Relaxed structures from a DFT study of an adatom of S on free-standing monolayer GeS (puckered)

They can include metastable forms and reference structures, such as a clean host or a free molecule. Learned potentials proposed many of the starting structures, and made any amorphous part.

A slab (Ge50S51, charge +1, net moment 1 μB), relaxed in HSE06:
101
Lattice="17.7165 0 0 0 23.2662 0 0 0 19" pbc="T T F"
S 15.747 3.836 7.086
Ge 0.09 4.964 7.425
Ge 3.564 4.611 7.569
Ge 7.122 9.217 7.626
Ge 10.635 9.208 7.629
Ge 0.022 9.32 7.6
Ge 3.598 9.298 7.626
Ge 14.161 9.277 7.616
Ge 0.005 13.888 7.594
Ge 3.568 13.908 7.599
Ge 7.103 13.923 7.628
Ge 10.631 13.912 7.636
Ge 14.16 13.893 7.618
Ge 0.002 18.496 7.592
Ge 17.671 23.213 7.558
Ge 3.5 0.046 7.678
Ge 7.057 0.028 7.733
Ge 7.139 4.602 7.712
Ge 14.16 18.548 7.687
Ge 3.532 18.601 7.65
Ge 7.072 18.609 7.669
Ge 10.612 18.614 7.709
Ge 10.574 0.002 7.827
S 1.707 3.092 7.837
Ge 10.767 4.616 7.885
S 5.335 7.642 7.943
S 1.805 7.724 7.921
S 15.958 7.705 7.911
S 1.792 12.301 7.898
S 5.339 12.311 7.927
S 8.868 12.311 7.945
S 12.392 12.295 7.937
S 15.941 12.292 7.906
S 1.774 16.952 7.941
Ge 14.103 23.257 7.935
S 5.334 3 7.966
S 8.882 7.589 7.979
S 12.422 7.613 7.952
S 15.926 16.941 7.956
S 5.297 17 7.959
S 8.849 17.002 7.977
S 12.397 16.997 8.019
S 1.724 21.662 7.981
S 5.273 21.699 8.005
S 8.95 3.024 8.126
S 12.356 21.624 8.063
S 15.904 21.599 8.07
S 8.82 21.658 8.05
S 12.519 2.913 8.377
Ge 14.626 3.705 8.945
S 17.466 1.061 9.633
S 17.684 5.38 9.789
S 3.417 0.787 9.948
S 3.528 5.322 9.874
S 0.022 10.019 9.905
S 3.57 10.003 9.925
S 7.103 9.968 9.915
S 10.641 9.957 9.921
S 14.183 9.982 9.916
S 0.005 14.585 9.906
S 3.55 14.618 9.907
S 10.623 14.634 9.943
S 14.171 14.591 9.931
S 7.083 14.651 9.929
S 0.051 19.21 9.948
S 7.016 0.721 10.037
S 7.079 5.332 10
S 3.505 19.335 9.952
S 7.036 19.311 9.974
S 10.599 19.296 10.013
Ge 1.634 2.478 10.138
S 10.668 5.404 10.131
S 14.167 19.278 10.07
Ge 15.998 20.586 10.076
S 10.531 0.603 10.167
Ge 1.78 6.941 10.196
Ge 5.286 6.936 10.241
Ge 16.085 7.114 10.227
Ge 1.801 11.619 10.208
Ge 5.346 11.595 10.23
Ge 8.867 11.569 10.238
Ge 12.401 11.575 10.235
Ge 15.954 11.603 10.215
Ge 1.773 16.186 10.241
Ge 5.305 16.242 10.25
S 13.999 0.382 10.277
Ge 5.231 2.35 10.276
S 14.244 5.533 10.277
Ge 8.819 6.979 10.302
Ge 12.376 7.101 10.269
Ge 8.851 16.249 10.267
Ge 12.404 16.188 10.301
Ge 15.95 16.165 10.257
Ge 5.282 20.937 10.288
Ge 8.803 20.896 10.338
Ge 1.774 20.973 10.277
Ge 8.793 2.293 10.414
Ge 12.323 20.95 10.371
Ge 12.329 2.096 10.656
Ge 16.036 0.728 11.517
S 16.305 21.685 11.914

A slab (Ge50S51), relaxed in HSE06:
101
Lattice="17.7165 0 0 0 23.2662 0 0 0 19" pbc="T T F"
Ge 3.489 4.492 7.339
Ge 7.087 4.539 7.341
Ge 10.685 4.491 7.342
Ge 14.248 4.49 7.278
Ge 17.642 4.49 7.276
Ge 3.538 9.221 7.367
Ge 7.087 9.2 7.365
Ge 10.636 9.221 7.368
Ge 14.177 9.217 7.359
Ge 17.713 9.217 7.358
Ge 0.002 13.879 7.432
Ge 3.544 13.898 7.44
Ge 7.087 13.919 7.449
Ge 10.631 13.898 7.441
Ge 14.172 13.879 7.433
Ge 7.087 23.21 7.446
Ge 0.005 18.52 7.454
Ge 14.169 18.52 7.455
Ge 3.547 18.59 7.487
Ge 7.087 18.578 7.486
Ge 10.627 18.59 7.489
Ge 3.571 23.237 7.457
Ge 10.603 23.237 7.459
Ge 0.02 23.26 7.509
Ge 14.154 23.261 7.511
S 15.945 7.619 7.645
S 1.73 2.871 7.677
S 5.313 2.931 7.669
S 8.861 2.931 7.67
S 12.444 2.87 7.68
S 15.945 2.974 7.672
S 1.773 7.627 7.657
S 5.308 7.601 7.652
S 8.867 7.601 7.653
S 12.4 7.627 7.659
S 1.777 12.287 7.723
S 5.32 12.308 7.733
S 8.854 12.308 7.734
S 12.397 12.287 7.724
S 15.945 12.282 7.719
S 1.788 21.605 7.724
S 12.386 21.605 7.726
S 15.945 16.936 7.776
S 1.768 16.966 7.797
S 5.309 16.973 7.783
S 8.865 16.973 7.784
S 12.406 16.966 7.798
S 5.319 21.603 7.772
S 8.855 21.603 7.773
S 15.945 21.607 7.845
S 0 5.272 9.607
S 3.52 5.251 9.617
S 7.087 5.268 9.627
S 10.654 5.251 9.62
S 14.174 5.272 9.609
S 3.543 0.701 9.742
S 7.087 0.674 9.726
S 10.631 0.701 9.745
S 0.001 9.925 9.67
S 3.55 9.928 9.672
S 7.087 9.917 9.665
S 10.625 9.928 9.673
S 14.174 9.925 9.671
S 0 14.579 9.743
S 3.543 14.609 9.746
S 10.631 14.609 9.747
S 14.174 14.579 9.744
S 0.138 0.537 9.791
S 14.036 0.536 9.793
S 7.087 14.631 9.752
S 0.032 19.268 9.8
S 3.533 19.316 9.771
S 7.087 19.288 9.78
S 10.641 19.315 9.773
S 14.142 19.268 9.801
Ge 15.945 6.847 9.946
Ge 1.739 6.861 9.949
Ge 5.292 6.854 9.935
Ge 8.882 6.854 9.936
Ge 15.945 20.615 9.861
Ge 1.736 2.339 9.998
Ge 5.323 2.301 9.986
Ge 8.85 2.3 9.988
Ge 12.438 2.338 10.001
Ge 12.435 6.861 9.95
Ge 1.771 11.514 10.008
Ge 5.32 11.517 10.01
Ge 8.854 11.517 10.011
Ge 12.403 11.514 10.009
Ge 15.945 11.512 10.009
Ge 1.817 21.01 10.04
Ge 12.357 21.009 10.043
Ge 1.767 16.179 10.083
Ge 5.31 16.226 10.069
Ge 8.864 16.226 10.07
Ge 12.407 16.179 10.085
Ge 15.945 16.161 10.072
Ge 5.326 20.912 10.067
Ge 8.848 20.912 10.068
Ge 15.946 0.773 11.215
S 15.946 21.719 11.724

A slab (Ge50S51, charge -1, net moment 1 μB), relaxed in HSE06:
101
Lattice="17.7165 0 0 0 23.2662 0 0 0 19" pbc="T T F"
Ge 0.024 4.461 6.879
Ge 3.519 4.461 6.879
Ge 0.005 9.179 6.915
Ge 3.538 9.179 6.915
Ge 7.079 9.182 6.926
Ge 10.63 9.166 6.925
Ge 14.181 9.182 6.926
Ge 0.002 13.881 6.938
Ge 3.541 13.881 6.938
Ge 7.084 13.874 6.936
Ge 10.63 13.873 6.935
Ge 14.176 13.874 6.935
Ge 7.033 4.445 6.972
Ge 14.226 4.445 6.972
Ge 10.63 4.491 6.972
Ge 7.089 18.538 6.98
Ge 10.63 18.522 6.973
Ge 14.171 18.538 6.98
Ge -0.001 18.57 7.009
Ge 3.544 18.57 7.009
Ge 10.63 23.147 7.02
Ge 7.09 23.166 7.036
Ge 14.17 23.166 7.036
Ge 0.012 23.223 7.117
Ge 3.532 23.223 7.117
S 1.772 2.951 7.183
S 1.772 7.585 7.227
S 5.315 7.592 7.235
S 8.851 7.573 7.235
S 12.409 7.573 7.235
S 15.945 7.592 7.235
S 1.772 12.275 7.227
S 5.311 12.271 7.225
S 8.857 12.266 7.224
S 12.403 12.266 7.224
S 15.949 12.271 7.225
S 8.856 16.91 7.245
S 12.403 16.91 7.244
S 5.286 2.841 7.319
S 15.974 2.841 7.319
S 8.857 2.892 7.301
S 12.403 2.892 7.301
S 5.309 16.936 7.262
S 15.951 16.936 7.262
S 1.772 16.953 7.276
S 8.862 21.539 7.311
S 12.397 21.539 7.311
S 1.772 21.577 7.341
S 5.318 21.567 7.314
S 15.942 21.567 7.314
S 0.005 5.242 9.194
S 3.539 5.242 9.194
S 7.069 5.245 9.239
S 14.191 5.245 9.239
S 10.63 5.258 9.245
S 0.003 9.931 9.206
S 3.54 9.931 9.206
S 7.086 9.931 9.211
S 10.63 9.922 9.206
S 14.174 9.931 9.211
S 0.001 14.592 9.231
S 3.542 14.592 9.231
S 7.084 14.583 9.228
S 10.63 14.58 9.227
S 14.176 14.583 9.227
S 7.103 0.59 9.331
S 10.63 0.59 9.311
S 14.157 0.59 9.331
S 3.552 19.243 9.305
S 7.095 19.208 9.274
S 10.63 19.191 9.273
S 14.165 19.208 9.274
S 17.708 19.243 9.305
S 3.602 0.475 9.442
S 17.657 0.475 9.442
Ge 1.772 6.815 9.534
Ge 5.275 6.837 9.533
Ge 8.837 6.848 9.528
Ge 12.423 6.848 9.528
Ge 15.985 6.837 9.533
Ge 1.772 11.53 9.516
Ge 5.309 11.529 9.514
Ge 8.859 11.528 9.511
Ge 12.401 11.528 9.511
Ge 15.951 11.53 9.514
Ge 5.316 16.195 9.542
Ge 8.858 16.188 9.531
Ge 12.402 16.188 9.531
Ge 15.944 16.195 9.542
Ge 5.287 2.183 9.647
Ge 8.859 2.2 9.602
Ge 12.401 2.2 9.602
Ge 15.973 2.183 9.647
Ge 1.772 16.199 9.551
Ge 5.332 20.849 9.599
Ge 8.865 20.806 9.591
Ge 12.395 20.806 9.591
Ge 15.928 20.849 9.599
Ge 1.772 20.86 9.621
Ge 1.772 1.98 10.036
S 1.772 2.202 12.121

A slab (Ge50S51, charge -1, net moment 1 μB), relaxed in HSE06:
101
Lattice="17.7165 0 0 0 23.2662 0 0 0 19" pbc="T T F"
Ge 0.003 23.203 7.177
Ge 14.17 23.203 7.177
Ge 3.47 4.537 7.346
Ge 10.703 4.537 7.346
Ge 14.249 4.535 7.261
Ge 17.641 4.535 7.261
Ge 7.087 4.577 7.337
Ge 7.087 18.532 7.344
S 15.945 21.615 7.256
Ge 3.54 23.183 7.275
Ge 7.087 23.201 7.297
Ge 10.633 23.184 7.275
Ge 7.087 9.233 7.424
Ge 3.539 9.258 7.424
Ge 10.635 9.258 7.424
Ge 14.176 9.265 7.413
Ge 17.714 9.265 7.413
Ge 0 13.93 7.434
Ge 3.541 13.928 7.432
Ge 7.087 13.934 7.435
Ge 10.633 13.928 7.432
Ge 14.174 13.93 7.434
Ge 3.553 18.57 7.359
Ge 10.621 18.57 7.359
Ge 14.176 18.605 7.407
Ge 17.715 18.605 7.407
S 1.787 21.542 7.512
S 12.386 21.542 7.512
S 1.721 2.92 7.619
S 12.452 2.92 7.619
S 5.303 2.972 7.607
S 8.87 2.972 7.607
S 15.945 3.017 7.629
S 5.325 21.587 7.593
S 8.848 21.587 7.593
S 5.307 7.638 7.711
S 8.867 7.638 7.711
S 1.772 7.672 7.711
S 12.402 7.672 7.711
S 15.945 7.673 7.694
S 1.769 12.326 7.738
S 5.314 12.327 7.737
S 8.859 12.327 7.737
S 12.404 12.326 7.738
S 15.945 12.33 7.74
S 5.313 16.933 7.672
S 8.861 16.933 7.672
S 1.76 16.986 7.699
S 12.414 16.986 7.699
S 15.945 16.993 7.71
S 0.056 0.404 9.528
S 14.118 0.404 9.528
S 3.524 0.632 9.568
S 7.087 0.646 9.584
S 10.649 0.632 9.568
S 3.516 5.254 9.642
S 7.087 5.258 9.64
S 10.658 5.254 9.642
S 14.177 5.285 9.612
S 17.713 5.285 9.612
S 3.545 19.315 9.62
S 7.087 19.282 9.617
S 10.629 19.315 9.62
S -0.001 9.987 9.717
S 3.546 9.984 9.718
S 7.087 9.973 9.712
S 10.628 9.984 9.718
S 14.175 9.987 9.717
S 0 14.673 9.718
S 3.539 14.67 9.714
S 7.087 14.664 9.719
S 10.635 14.67 9.714
S 14.173 14.673 9.718
S 0.016 19.334 9.708
S 14.158 19.334 9.708
Ge 15.945 20.881 9.734
Ge 1.642 2.164 9.888
Ge 5.289 2.234 9.886
Ge 8.884 2.234 9.886
Ge 12.531 2.164 9.888
Ge 5.322 20.905 9.894
Ge 8.852 20.905 9.894
Ge 1.787 21.019 9.859
Ge 12.387 21.019 9.859
Ge 5.292 6.839 9.977
Ge 8.882 6.839 9.977
Ge 1.734 6.858 9.986
Ge 12.439 6.858 9.986
Ge 15.945 6.85 9.978
Ge 1.769 11.583 10.025
Ge 5.317 11.581 10.021
Ge 8.856 11.581 10.021
Ge 12.405 11.583 10.025
Ge 15.945 11.585 10.029
Ge 1.772 16.287 9.995
Ge 5.315 16.284 9.976
Ge 8.859 16.284 9.976
Ge 12.402 16.287 9.995
Ge 15.945 16.282 10.001
Ge 15.945 0.743 11.093
S 15.945 21.803 11.823

A slab (Ge50S51, charge -2), relaxed in HSE06:
101
Lattice="17.7165 0 0 0 23.2662 0 0 0 19" pbc="T T F"
S 15.945 21.723 6.898
Ge 0.019 23.187 7.18
Ge 14.155 23.186 7.178
Ge 14.242 4.519 7.396
Ge 17.648 4.519 7.397
Ge 3.509 23.086 7.363
Ge 7.087 23.134 7.39
Ge 10.665 23.086 7.361
Ge 3.458 4.522 7.502
Ge 10.716 4.523 7.502
Ge 7.087 4.563 7.485
Ge 3.555 18.517 7.496
Ge 7.087 18.458 7.467
Ge 10.619 18.516 7.495
Ge 7.087 9.237 7.614
Ge 3.533 9.263 7.617
Ge 10.641 9.262 7.617
Ge 14.178 9.276 7.612
Ge 17.712 9.276 7.611
Ge 3.538 13.925 7.62
Ge 7.087 13.91 7.612
Ge 10.636 13.926 7.62
S 1.781 21.453 7.612
S 12.394 21.453 7.611
S 5.299 2.964 7.731
S 8.874 2.965 7.731
S 15.945 3 7.721
Ge 14.178 13.961 7.651
Ge 17.713 13.96 7.651
Ge 14.181 18.642 7.651
Ge 17.709 18.642 7.652
S 5.33 21.524 7.691
S 8.844 21.524 7.69
S 1.718 2.914 7.759
S 12.456 2.915 7.758
S 5.32 16.862 7.807
S 8.854 16.861 7.807
S 1.759 16.955 7.848
S 12.414 16.955 7.848
S 5.304 7.643 7.889
S 8.87 7.643 7.889
S 1.766 7.676 7.893
S 12.407 7.676 7.893
S 15.945 7.683 7.877
S 1.758 12.331 7.932
S 5.308 12.305 7.91
S 8.865 12.305 7.91
S 12.415 12.331 7.932
S 15.945 12.348 7.949
S 15.945 16.996 7.921
S -0.001 0.326 9.594
S 14.176 0.325 9.593
S 3.517 0.572 9.648
S 10.657 0.572 9.646
S 7.087 0.602 9.671
S 7.087 19.23 9.727
S 3.572 19.259 9.746
S 10.603 19.26 9.745
S 3.516 5.236 9.801
S 7.087 5.237 9.791
S 10.657 5.236 9.802
S 14.184 5.26 9.759
S 17.707 5.26 9.759
S 3.541 9.983 9.907
S 7.087 9.97 9.899
S 10.633 9.983 9.908
S 14.177 9.993 9.912
S 17.713 9.993 9.912
S 7.087 14.626 9.889
S 0.007 14.696 9.924
S 3.542 14.659 9.89
S 10.632 14.659 9.89
S 14.167 14.696 9.924
S 0.042 19.3 9.928
S 14.132 19.3 9.927
Ge 15.945 21.082 9.897
Ge 1.592 2.043 10.005
Ge 12.582 2.042 10.004
Ge 5.272 2.166 9.991
Ge 8.902 2.166 9.991
Ge 5.325 20.852 9.994
Ge 8.85 20.852 9.993
Ge 1.773 20.957 9.977
Ge 12.401 20.958 9.977
Ge 5.292 6.814 10.143
Ge 8.881 6.814 10.143
Ge 15.945 6.818 10.147
Ge 1.785 16.322 10.147
Ge 5.323 16.265 10.117
Ge 8.851 16.265 10.117
Ge 12.389 16.322 10.147
Ge 1.727 6.824 10.154
Ge 12.447 6.824 10.154
Ge 1.768 11.591 10.21
Ge 5.315 11.583 10.192
Ge 8.858 11.584 10.192
Ge 12.406 11.592 10.21
Ge 15.945 11.596 10.223
Ge 15.945 16.324 10.197
Ge 15.945 0.738 11.263
S 15.944 21.884 12.102

A slab (Ge50S51, charge -2), relaxed in HSE06:
101
Lattice="17.7165 0 0 0 23.2662 0 0 0 19" pbc="T T F"
Ge 14.236 4.435 6.814
Ge 17.669 4.407 6.762
Ge 3.368 4.46 6.831
Ge 3.477 9.282 6.835
Ge 7.039 9.269 6.834
Ge 10.601 9.265 6.838
Ge 14.138 9.274 6.835
Ge 17.661 9.277 6.829
Ge 3.482 13.997 6.83
Ge 7.026 14.015 6.827
Ge 10.591 14.033 6.827
Ge 14.132 14.026 6.834
Ge 17.662 14.01 6.837
Ge 7.023 18.638 6.813
Ge 10.566 18.691 6.839
Ge 7.046 23.223 6.833
Ge 10.553 23.202 6.827
Ge 3.503 0.083 6.911
Ge 6.996 4.546 6.872
Ge 10.682 4.512 6.89
Ge 3.478 18.695 6.894
Ge 17.674 18.736 6.885
Ge 14.135 18.783 6.91
Ge 14.093 0.121 7.072
S 1.71 12.399 7.124
S 5.259 12.397 7.117
S 8.814 12.427 7.117
S 12.36 12.425 7.126
S 15.893 12.413 7.129
S 8.794 17.013 7.066
S 5.217 17.052 7.125
S 12.386 17.115 7.114
S 5.267 21.631 7.098
S 8.775 21.58 7.108
S 12.306 21.594 7.073
S 1.706 2.902 7.241
S 5.242 2.936 7.206
S 12.399 2.895 7.247
S 15.927 2.916 7.184
S 8.817 2.99 7.167
S 1.718 7.706 7.153
S 5.262 7.697 7.152
S 8.818 7.675 7.153
S 12.366 7.689 7.167
S 15.898 7.699 7.154
S 1.712 17.087 7.154
S 15.905 17.138 7.175
S 1.702 21.768 7.163
S 15.939 21.784 7.194
Ge 17.669 0.245 7.275
S 7.058 0.638 9.133
S 10.514 0.597 9.124
S 3.48 5.336 9.123
S 7.028 5.332 9.14
S 14.15 5.313 9.129
S 17.671 5.319 9.107
S 3.492 10.064 9.118
S 7.045 10.065 9.105
S 10.583 10.07 9.108
S 14.124 10.071 9.118
S 17.661 10.066 9.119
S 3.478 14.716 9.117
S 7.026 14.736 9.108
S 17.66 14.74 9.123
S 10.59 14.773 9.102
S 14.129 14.768 9.113
S 7.019 19.286 9.096
S 10.558 19.304 9.119
S 3.628 0.47 9.233
S 10.605 5.323 9.154
S 3.506 19.399 9.208
S 17.688 19.434 9.169
S 14.115 19.457 9.191
S 14.013 0.431 9.35
Ge 1.749 20.961 9.339
Ge 8.824 2.231 9.441
Ge 5.222 6.915 9.44
Ge 8.824 6.907 9.436
Ge 1.714 11.654 9.416
Ge 5.263 11.657 9.403
Ge 8.813 11.668 9.399
Ge 12.359 11.666 9.409
Ge 15.896 11.661 9.418
Ge 1.718 16.332 9.426
Ge 5.25 16.327 9.408
Ge 8.8 16.377 9.36
Ge 12.358 16.394 9.391
Ge 15.9 16.363 9.435
Ge 8.798 20.891 9.401
Ge 5.332 21.012 9.403
Ge 12.311 21.088 9.385
Ge 12.409 2.092 9.55
Ge 5.263 2.199 9.487
Ge 1.683 6.89 9.454
Ge 12.418 6.893 9.459
Ge 15.926 6.877 9.459
Ge 15.874 21.114 9.455
S 17.66 0.518 9.661
Ge 1.878 1.868 10.251
Ge 0.663 22.307 11.4
S 2.104 0.512 12.238

A slab (Ge50S51, charge +2), relaxed in rev-vdW-DF2:
101
Lattice="18.3517 0 0 0 21.881 0 0 0 19" pbc="T T F"
S 16.446 3.158 7.1
Ge 0.076 4.597 7.506
Ge 14.642 0.064 7.552
Ge 3.665 4.365 7.58
Ge 7.339 8.748 7.647
Ge 14.703 8.737 7.628
Ge 0.008 8.78 7.619
Ge 3.681 8.802 7.643
Ge 0.01 13.101 7.647
Ge 14.655 17.41 7.622
Ge 3.699 0.1 7.651
Ge 7.35 0.051 7.656
Ge 10.975 0.095 7.743
Ge 0.017 0.157 7.686
Ge 7.305 4.444 7.652
Ge 10.948 4.614 7.704
Ge 11.054 8.706 7.661
Ge 3.688 13.125 7.665
Ge 7.369 13.125 7.691
Ge 11.006 13.095 7.677
Ge 14.676 13.085 7.662
Ge 11.034 17.541 7.728
Ge 18.34 17.49 7.672
Ge 3.672 17.57 7.686
Ge 7.353 17.553 7.696
S 1.791 2.751 7.867
S 5.508 2.754 7.892
S 9.196 2.859 7.928
S 12.896 7.039 7.902
S 5.5 7.128 7.878
S 9.195 7.068 7.907
S 16.533 7.104 7.864
S 1.855 7.156 7.875
S 1.855 11.48 7.912
S 5.53 11.495 7.937
S 12.838 11.457 7.926
S 16.524 11.466 7.905
S 16.515 15.846 7.937
S 5.517 20.311 7.925
S 1.801 20.356 7.884
S 12.812 2.813 7.975
S 9.186 11.454 7.957
S 12.842 15.842 7.97
S 1.811 15.925 7.977
S 5.503 15.924 7.95
S 9.214 15.931 7.98
S 9.212 20.299 7.969
S 12.891 20.394 8.039
S 16.466 20.363 8.002
Ge 14.952 3.312 8.651
S 14.851 1.226 9.798
S 3.652 4.925 9.943
S 18.325 4.91 9.897
S 0.124 0.575 10.042
S 3.649 0.629 10.023
S 7.324 0.621 10.021
S 7.306 4.971 10.029
S 7.35 9.248 10.022
S 11.045 9.218 10.033
S 0.011 9.286 9.999
S 3.683 9.3 10.02
S 14.699 9.274 9.994
S 0.009 13.637 10.024
S 14.687 13.614 10.041
S 3.676 13.686 10.035
S 14.643 18.013 10.046
S 3.637 18.175 10.032
S 10.934 0.641 10.12
S 11.027 4.971 10.087
S 7.35 13.71 10.052
S 11.007 13.65 10.05
S 7.347 18.111 10.059
S 11.065 18.139 10.103
S 18.316 18.143 10.098
Ge 16.437 19.424 10.078
Ge 1.828 6.554 10.225
Ge 5.452 6.6 10.246
Ge 12.874 6.607 10.246
Ge 16.629 6.626 10.215
Ge 1.849 2.348 10.251
Ge 5.483 2.257 10.269
Ge 9.051 2.316 10.294
S 14.799 4.888 10.253
Ge 9.105 6.633 10.288
Ge 1.842 10.934 10.279
Ge 5.519 10.918 10.3
Ge 9.196 10.873 10.308
Ge 12.866 10.894 10.287
Ge 16.531 10.918 10.273
Ge 12.846 15.234 10.335
Ge 16.517 15.232 10.313
Ge 1.836 15.275 10.331
Ge 5.511 15.348 10.308
Ge 9.192 15.321 10.338
Ge 9.164 19.744 10.339
Ge 5.512 19.771 10.296
Ge 1.87 19.903 10.27
Ge 12.517 2.408 10.395
Ge 12.851 19.768 10.397
Ge 16.656 0.997 11.525
S 16.1 20.603 11.9

A slab (Ge50S51, charge +1, net moment 1 μB), relaxed in rev-vdW-DF2:
101
Lattice="18.3517 0 0 0 21.881 0 0 0 19" pbc="T T F"
Ge 7.341 0.064 7.349
Ge 0 8.699 7.341
Ge 14.682 8.698 7.341
Ge 0.003 13.105 7.33
Ge 3.677 13.126 7.332
Ge 11.004 13.125 7.332
Ge 14.677 13.105 7.33
Ge 7.34 13.156 7.347
Ge 0.008 17.464 7.294
Ge 14.672 17.464 7.296
Ge 0.008 0.106 7.351
Ge 3.68 0.084 7.358
Ge 11.002 0.084 7.358
Ge 14.675 0.105 7.354
Ge 3.655 4.407 7.386
Ge 7.341 4.4 7.379
Ge 11.027 4.407 7.388
Ge 3.669 8.738 7.36
Ge 7.341 8.739 7.36
Ge 11.013 8.737 7.36
Ge 3.665 17.571 7.357
Ge 7.34 17.563 7.351
Ge 11.016 17.57 7.357
Ge 14.75 4.405 7.468
Ge 18.284 4.406 7.467
S 1.793 2.77 7.621
S 5.495 2.762 7.618
S 9.188 2.762 7.618
S 12.89 2.769 7.621
S 1.836 7.091 7.647
S 5.502 7.1 7.617
S 9.18 7.099 7.617
S 12.846 7.09 7.648
S 1.844 11.48 7.58
S 5.515 11.503 7.589
S 9.166 11.503 7.589
S 12.837 11.48 7.581
S 16.516 11.479 7.587
S 16.516 15.845 7.566
S 1.832 15.888 7.602
S 5.493 15.926 7.594
S 9.187 15.926 7.595
S 12.848 15.887 7.603
S 1.819 20.316 7.558
S 5.499 20.304 7.578
S 9.183 20.304 7.578
S 12.863 20.315 7.559
S 16.517 2.872 7.658
S 16.517 7.046 7.661
S 16.518 20.322 7.713
S 0.098 0.56 9.689
S 3.645 0.601 9.732
S 7.341 0.573 9.721
S 11.038 0.601 9.732
S 14.585 0.558 9.691
S 7.341 4.931 9.745
S 0.001 9.296 9.69
S 3.68 9.314 9.715
S 7.341 9.302 9.716
S 11.002 9.314 9.715
S 14.68 9.296 9.69
S 0.004 13.652 9.696
S 3.675 13.686 9.696
S 7.34 13.728 9.706
S 11.005 13.685 9.697
S 14.677 13.652 9.696
S 0.02 18.043 9.706
S 14.66 18.042 9.708
S 3.638 18.149 9.708
S 7.34 18.117 9.711
S 11.043 18.148 9.707
S 3.658 4.927 9.751
S 11.024 4.927 9.752
S 14.687 4.957 9.831
S 18.347 4.956 9.83
Ge 16.515 19.369 9.786
Ge 1.836 10.939 9.945
Ge 12.845 10.938 9.945
Ge 16.516 10.926 9.949
Ge 16.516 15.27 9.94
Ge 5.504 19.765 9.939
Ge 9.177 19.765 9.939
Ge 1.842 19.858 9.934
Ge 12.838 19.857 9.935
Ge 5.508 2.219 9.98
Ge 9.175 2.219 9.98
Ge 1.813 2.293 9.993
Ge 12.871 2.292 9.994
Ge 1.832 6.583 10.024
Ge 5.503 6.57 9.985
Ge 9.18 6.57 9.986
Ge 12.85 6.583 10.025
Ge 16.517 6.58 10.044
Ge 5.512 10.949 9.955
Ge 9.169 10.949 9.955
Ge 1.84 15.286 9.963
Ge 12.84 15.286 9.964
Ge 5.5 15.359 9.95
Ge 9.181 15.358 9.951
Ge 16.519 0.869 11.14
S 16.523 20.424 11.706

A slab (Ge50S51), relaxed in rev-vdW-DF2:
101
Lattice="18.3517 0 0 0 21.881 0 0 0 19" pbc="T T F"
Ge 7.341 4.336 7.248
Ge 3.686 4.364 7.233
Ge 10.995 4.365 7.233
Ge 0.003 8.747 7.204
Ge 14.678 8.747 7.204
Ge 3.678 8.751 7.2
Ge 7.341 8.762 7.198
Ge 11.003 8.751 7.2
Ge 0.006 13.128 7.227
Ge 3.678 13.145 7.232
Ge 11.003 13.145 7.232
Ge 14.675 13.128 7.227
Ge 7.341 13.161 7.242
Ge 3.658 0.002 7.344
Ge 11.023 0.002 7.344
Ge 14.685 4.374 7.257
Ge 18.348 4.374 7.256
Ge 0.002 17.481 7.258
Ge 14.679 17.481 7.259
Ge 3.659 17.559 7.344
Ge 7.34 17.565 7.338
Ge 11.022 17.559 7.344
Ge 7.341 21.874 7.33
Ge 14.685 0.028 7.4
Ge 18.347 0.028 7.4
S 1.842 7.113 7.448
S 5.514 7.117 7.442
S 9.167 7.117 7.442
S 12.839 7.113 7.449
S 1.848 11.494 7.45
S 12.833 11.494 7.45
S 16.516 11.492 7.447
S 1.844 2.742 7.499
S 5.504 2.706 7.524
S 9.177 2.706 7.525
S 12.837 2.742 7.499
S 16.516 7.11 7.454
S 5.515 11.512 7.459
S 9.167 11.512 7.459
S 16.516 15.843 7.491
S 1.84 15.875 7.524
S 5.495 15.923 7.546
S 9.186 15.923 7.546
S 12.841 15.875 7.524
S 16.516 2.747 7.562
S 5.496 20.239 7.584
S 9.185 20.239 7.584
S 1.806 20.257 7.621
S 12.875 20.257 7.622
S 16.516 20.266 7.799
S 7.34 4.94 9.59
S 0.009 4.956 9.604
S 3.682 4.955 9.58
S 10.999 4.954 9.58
S 14.672 4.956 9.604
S 0.004 9.301 9.56
S 3.68 9.304 9.559
S 7.341 9.306 9.559
S 11.001 9.304 9.559
S 14.676 9.301 9.56
S 0.004 13.637 9.595
S 14.677 13.637 9.595
S 3.678 13.659 9.599
S 7.34 13.688 9.608
S 11.003 13.659 9.599
S 0.04 0.647 9.705
S 3.662 0.568 9.69
S 7.34 0.554 9.681
S 11.019 0.568 9.69
S 14.641 0.647 9.705
S 0.02 17.945 9.655
S 14.662 17.945 9.656
S 3.64 18.074 9.714
S 7.341 18.066 9.705
S 11.041 18.074 9.714
Ge 1.849 6.594 9.816
Ge 5.514 6.589 9.807
Ge 9.167 6.589 9.808
Ge 12.832 6.594 9.816
Ge 16.516 6.593 9.821
Ge 1.842 10.937 9.807
Ge 5.51 10.941 9.814
Ge 9.172 10.942 9.814
Ge 12.839 10.937 9.807
Ge 16.516 10.935 9.806
Ge 5.504 2.2 9.896
Ge 9.177 2.2 9.896
Ge 16.516 2.245 9.942
Ge 1.852 2.272 9.88
Ge 12.829 2.272 9.88
Ge 1.839 15.27 9.876
Ge 5.501 15.314 9.886
Ge 9.18 15.314 9.886
Ge 12.842 15.271 9.875
Ge 16.516 15.264 9.857
Ge 5.495 19.707 9.945
Ge 9.187 19.707 9.944
Ge 16.516 19.34 9.95
Ge 1.794 19.714 9.982
Ge 12.888 19.714 9.982
S 16.516 20.278 11.802
